Relaxed crystal structures

Gd3Sc2Al3O12 (Ia-3d), relaxed in r2SCAN:
{"group": "Ia-3d", "cell": {"a": 12.428}, "sites": [["Gd", "24c", 0.125, 0, 0.25], ["Sc", "16a", 0, 0, 0], ["Al", "24d", 0.375, 0, 0.25], ["O", "96h", 0.0325, 0.0554, 0.6562]]}

GdInO3 (Pnma), relaxed in r2SCAN:
{"group": "Pnma", "cell": {"a": 5.863, "b": 8.125, "c": 5.542}, "sites": [["Gd", "4c", 0.0637, 0.25, 0.4786], ["In", "4a", 0, 0, 0], ["O", "4c", 0.4379, 0.25, 0.6361], ["O", "8d", 0.1919, 0.5704, 0.6878]]}
